Relaxed crystal structures

Ni5Cr2O8 (Immm), relaxed in r2SCAN+U:
{"group": "Immm", "cell": {"a": 5.832, "b": 5.892, "c": 8.384}, "sites": [["Cr", "2a", 0, 0, 0], ["Cr", "2b", 0, 0.5, 0.5], ["Ni", "2d", 0.5, 0, 0.5], ["Ni", "8k", 0.25, 0.25, 0.25], ["O", "4i", 0, 0, 0.2343], ["O", "4j", 0.5, 0, 0.2435], ["O", "8n", 0.2433, 0.2335, 0]]}

LiNiVO4 (P2/c), relaxed in r2SCAN+U:
{"group": "P2/n", "cell": {"a": 5.788, "b": 5.787, "c": 8.218, "beta": 89.25}, "sites": [["Ni", "2a", 0, 0, 0], ["Li", "2c", 0, 0.5, 0], ["Ni", "2e", 0.25, 0.258, 0.25], ["Li", "2f", 0.75, 0.2621, 0.25], ["V", "4g", 0.001, 0.7535, 0.3751], ["O", "4g", 0.0036, 0.5096, 0.258], ["O", "4g", 0.0031, 0.9969, 0.2496], ["O", "4g", 0.2399, 0.7572, 0.493], ["O", "4g", 0.7526, 0.7534, 0.5003]]}
